Relaxed point defects in CdO (Fm-3m)

Each is one defect in a periodic cell, named by the atoms that it adds and removes. Nearby atoms may have rearranged, and its site needn't be the most stable one. Unless it was free, the lattice is the bulk crystal's, which may come from another functional.

One interstitial As atom (AsCd27O27, charge +5), loosely relaxed in HSE06:
55
Lattice="-7.0588 0 7.0588 0 7.0588 7.0588 -7.0588 7.0588 0" pbc="T T T"
Cd -4.681 4.696 0.063
Cd -0.332 1.986 1.996
O -4.692 4.685 2.343
Cd -2.411 4.696 2.328
Cd -4.681 6.965 2.327
Cd -4.72 2.367 2.365
O -2.409 2.382 2.376
Cd -7.011 4.656 2.363
Cd -9.395 7.039 2.368
O -6.999 6.966 2.368
O -6.841 9.58 4.465
O -4.715 6.974 4.649
Cd -4.682 0.062 4.694
O -4.695 2.342 4.686
Cd -2.415 2.328 4.695
Cd -7.014 2.36 4.658
Cd -9.314 4.69 4.691
O -7.034 4.679 4.684
Cd -4.714 4.659 4.658
O -2.391 4.658 4.652
O -9.392 7.039 4.67
Cd -7.044 6.957 4.691
Cd -0.293 5.001 5.01
Cd -4.364 9.067 5.023
Cd -4.682 2.328 6.965
Cd -9.399 2.365 7.037
O -7.005 2.363 6.973
O -9.394 4.673 7.032
Cd -7.042 4.689 6.962
O -4.718 4.65 6.972
O -11.758 7.034 7.032
Cd -9.391 7.039 7.035
O -7.024 7.042 7.032
Cd -4.717 7.044 7.037
O -9.388 9.403 7.032
Cd -9.387 11.716 7.035
O -2.341 7.044 7.055
Cd -7.048 9.386 7.122
O -4.73 9.437 7.111
O -7.004 11.708 7.106
Cd -4.344 5.039 9.055
O -9.39 7.037 9.4
Cd -7.048 7.118 9.387
O -4.734 7.117 9.434
Cd -9.32 9.386 9.387
O -7.039 9.398 9.402
O -9.324 11.702 9.428
O -6.837 4.485 9.552
O -11.923 9.568 9.557
As -12.91 10.556 10.535
O -11.934 11.543 11.526
Cd -9.391 7.037 11.72
O -7.011 7.098 11.711
O -9.331 9.42 11.71
Cd -14.071 14.091 14.094

One interstitial As atom (AsCd27O27, charge +4, atomic moments summing to 0.7 μB), relaxed in HSE06:
55
Lattice="-7.0588 0 7.0588 0 7.0588 7.0588 -7.0588 7.0588 0" pbc="T T T"
O -2.404 2.338 2.371
O -4.72 4.651 2.371
O -6.858 7.261 2.513
As -5.865 8.253 3.497
O -4.879 7.269 4.494
O -6.85 9.24 4.494
O -7.001 4.65 4.649
O -4.689 2.366 4.68
Cd -2.407 2.377 4.692
Cd -4.681 4.649 4.692
O -2.335 4.724 4.673
O -9.463 7.114 4.653
Cd -7.371 6.741 5.015
O -7.002 2.332 6.962
Cd -4.679 2.378 6.964
O -9.392 4.722 7.038
Cd -7.011 4.724 7.037
O -4.701 4.725 7.039
Cd -2.335 4.724 7.038
O -11.781 7.113 6.964
Cd -9.392 7.106 7.038
O -2.336 7.089 7.039
O -9.393 9.418 7.039
O -7.028 11.782 7.039
O -7.006 7.113 7.108
Cd -4.681 7.07 7.112
Cd -7.047 9.436 7.111
O -4.723 9.395 7.108
Cd -7.373 2.706 9.051
Cd -11.415 6.742 9.055
Cd -9.394 4.724 9.421
O -7.009 4.797 9.43
Cd -4.679 4.799 9.384
O -9.324 7.11 9.429
Cd -7.01 7.109 9.421
O -4.69 7.081 9.395
Cd -2.407 7.069 9.384
Cd -9.32 9.438 9.383
O -7.037 9.426 9.394
Cd -4.717 9.4 9.421
Cd -7.049 11.708 9.383
O -9.394 11.782 9.403
O -11.931 9.247 9.572
O -7.037 7.081 11.738
Cd -4.716 7.108 11.714
O -9.322 9.39 11.708
Cd -7.009 9.399 11.713
Cd -9.392 11.782 11.715
O -11.784 11.855 11.711
Cd -7.047 4.799 11.752
Cd -9.32 7.07 11.751
Cd -11.413 9.762 12.074
Cd -7.048 7.069 14.023
Cd -9.393 9.4 14.097
Cd -11.774 11.783 14.098

One interstitial As atom (AsCd27O27, charge -1), loosely relaxed in HSE06:
55
Lattice="-7.0588 0 7.0588 0 7.0588 7.0588 -7.0588 7.0588 0" pbc="T T T"
O -2.468 2.374 2.33
Cd -0.352 2.408 2.277
O -4.685 4.59 2.328
Cd -4.658 6.708 2.284
O -7.203 6.911 2.347
O -4.702 2.354 4.654
Cd -9.388 4.728 4.685
O -7.064 4.686 4.71
Cd -4.715 4.685 4.731
O -2.353 4.706 4.696
Cd -2.398 7.048 4.709
O -9.427 7.051 4.71
Cd -7.027 7.089 4.673
Cd -9.429 9.401 4.729
Cd -7.07 11.721 4.71
O -4.717 6.906 4.834
O -7.206 9.402 4.834
Cd -4.619 9.498 5.064
Cd -4.738 2.319 6.886
O -7.072 2.356 6.979
Cd -7.047 4.723 7.039
O -4.741 4.765 7.003
O -11.758 7.043 6.984
Cd -9.394 7.07 7.039
O -2.358 7.074 7.049
O -9.352 9.378 6.999
O -7.046 11.76 7.049
O -9.424 4.689 7.07
O -7.069 7.046 7.068
Cd -4.719 7.035 7.065
Cd -7.082 9.398 7.064
Cd -9.458 11.718 7.095
Cd -7.074 14.102 7.087
O -4.689 9.43 7.174
O -11.14 10.029 8.814
Cd -9.391 4.728 9.421
O -7.079 4.772 9.411
Cd -4.741 4.896 9.44
O -9.349 7.038 9.407
Cd -7.063 7.055 9.42
O -4.709 7.117 9.409
Cd -9.218 9.374 9.44
O -7 9.407 9.408
Cd -4.724 9.392 9.429
Cd -7.084 11.744 9.414
O -9.351 11.827 9.426
Cd -9.43 14.093 9.415
As -12.168 9.013 9.84
O -7.073 7.044 11.776
Cd -4.717 7.062 11.763
O -9.325 9.423 11.779
Cd -7.054 9.398 11.762
O -11.754 11.85 11.781
Cd -9.386 9.404 14.093
Cd -11.772 11.79 14.095

One interstitial As atom (AsCd27O27, charge +1), loosely relaxed in HSE06:
55
Lattice="-7.0588 0 7.0588 0 7.0588 7.0588 -7.0588 7.0588 0" pbc="T T T"
O -2.387 2.338 2.355
Cd -0.197 2.607 2.421
O -4.687 4.498 2.389
Cd -2.243 4.631 2.424
O -7.192 6.794 2.43
As -5.601 7.95 2.766
O -4.974 7.343 4.47
O -4.71 2.399 4.73
Cd -9.401 4.728 4.68
Cd -4.747 4.729 4.686
O -2.427 4.82 4.689
O -9.438 7.083 4.67
Cd -7.039 2.369 4.759
Cd -2.409 2.415 4.75
O -7.071 4.714 4.78
Cd -7.225 7.073 4.823
O -7.173 9.565 4.866
O -11.767 7.104 6.817
Cd -9.294 7.148 6.938
Cd -4.753 11.679 6.935
O -4.696 4.782 6.995
Cd -4.694 7.086 7.038
O -2.384 7.085 7
Cd -9.398 2.378 7.065
O -7.05 2.376 7.125
Cd -7.047 4.728 7.067
Cd -2.347 4.736 7.063
O -9.477 4.811 7.146
Cd -14.101 7.086 7.075
O -7 7.074 7.066
Cd -11.755 9.437 7.081
O -9.432 9.428 7.067
O -4.685 9.387 7.052
Cd -7.067 9.459 7.097
O -7.034 11.829 7.069
Cd -11.126 6.459 8.815
O -7.009 4.789 9.415
Cd -4.653 4.76 9.379
Cd -2.362 7.049 9.381
Cd -6.968 7.092 9.423
O -4.678 7.071 9.38
Cd -9.307 9.432 9.43
O -7.031 9.418 9.42
Cd -4.698 9.356 9.421
Cd -7.042 11.683 9.432
O -9.397 11.795 9.394
O -9.173 7.081 9.452
O -11.48 9.595 9.467
Cd -9.396 7.134 11.747
Cd -4.713 7.105 11.687
O -11.751 11.827 11.73
Cd -7.082 4.8 11.811
O -7.065 7.1 11.788
O -9.39 9.453 11.834
Cd -11.748 9.607 11.855

One interstitial As atom (AsCd27O27, charge +3), loosely relaxed in HSE06:
55
Lattice="-7.0588 0 7.0588 0 7.0588 7.0588 -7.0588 7.0588 0" pbc="T T T"
Cd -7.054 7.063 0.017
O -2.478 2.342 2.393
O -4.72 4.571 2.392
Cd -2.331 4.72 2.407
O -7.188 6.933 2.5
As -5.832 8.25 2.968
O -4.91 7.323 4.209
O -6.781 9.183 4.182
Cd -4.708 0.038 4.719
Cd -7.024 2.353 4.722
Cd -2.416 2.356 4.708
Cd -4.704 4.646 4.708
Cd -9.394 4.726 4.693
O -7.035 4.671 4.746
O -2.333 4.722 4.675
O -9.448 7.087 4.747
O -4.705 2.358 4.752
Cd -7.236 6.883 4.885
O -7.014 2.344 7.03
Cd -7.017 4.775 7.033
O -4.694 4.764 7
O -11.769 7.103 7.017
Cd -9.34 7.103 7.03
O -2.378 7.084 6.999
O -9.35 9.425 7
Cd -2.384 9.404 7.033
O -7.032 11.74 7
Cd -4.715 11.73 7.028
O -9.4 4.72 7.141
Cd -2.335 4.725 7.056
O -6.983 7.136 7.061
Cd -4.678 7.067 7.122
Cd -11.732 9.443 7.077
Cd -7.051 9.44 7.129
O -4.746 9.374 7.071
Cd -7.473 2.795 9.082
Cd -11.313 6.622 9.064
Cd -4.664 4.786 9.424
O -7.015 4.865 9.44
O -9.255 7.106 9.436
Cd -6.99 7.13 9.443
O -4.681 7.07 9.428
Cd -2.389 7.051 9.424
O -7.051 9.437 9.432
Cd -4.742 9.374 9.445
Cd -9.339 9.454 9.425
Cd -7.069 11.728 9.426
O -9.396 11.782 9.402
O -11.598 9.589 9.566
Cd -7.027 4.803 11.763
Cd -9.323 7.092 11.761
O -7.032 7.091 11.806
O -9.337 9.423 11.803
O -11.758 11.841 11.802
Cd -11.546 9.634 11.96

One interstitial As atom (AsCd27O27, atomic moments summing to 0.8 μB), loosely relaxed in HSE06:
55
Lattice="-7.0588 0 7.0588 0 7.0588 7.0588 -7.0588 7.0588 0" pbc="T T T"
Cd -7.051 7.067 0.046
Cd -4.53 6.638 2.238
Cd -0.401 2.51 2.28
O -2.495 2.366 2.355
O -4.697 4.556 2.356
O -7.163 6.965 2.378
O -4.711 2.351 4.658
O -7.066 4.688 4.708
Cd -4.716 4.711 4.728
O -2.359 4.709 4.686
O -9.427 7.051 4.705
Cd -7.041 7.08 4.689
Cd -2.367 7.051 4.723
Cd -9.417 9.405 4.733
Cd -7.073 11.759 4.729
O -4.699 7.006 4.847
O -7.131 9.431 4.845
Cd -4.704 9.427 5.009
Cd -4.703 2.352 6.863
O -7.079 2.372 6.997
Cd -7.047 4.734 7.031
O -4.72 4.747 6.999
O -11.741 7.03 6.975
Cd -9.377 7.068 7.024
O -9.369 9.396 7.004
O -9.428 4.688 7.078
Cd -4.706 7.037 7.09
O -7.06 7.053 7.062
O -2.341 7.079 7.063
Cd -7.082 9.412 7.089
Cd -9.43 11.747 7.086
O -7.041 11.78 7.066
O -4.694 9.426 7.161
O -11.197 9.978 8.909
Cd -9.387 4.722 9.419
O -7.068 4.784 9.412
Cd -4.728 4.902 9.427
O -9.32 7.042 9.405
Cd -7.047 7.067 9.422
O -4.705 7.106 9.426
Cd -9.21 9.389 9.424
O -7.01 9.413 9.428
Cd -4.738 9.377 9.436
O -9.353 11.824 9.419
Cd -7.075 11.77 9.419
Cd -9.411 14.102 9.417
As -12.281 8.865 9.71
Cd -9.402 11.775 11.743
O -7.06 7.061 11.786
O -9.434 9.415 11.754
Cd -7.075 9.405 11.773
O -11.764 11.743 11.752
Cd -11.771 14.102 11.766
Cd -9.416 9.402 14.08
Cd -11.775 11.755 14.073
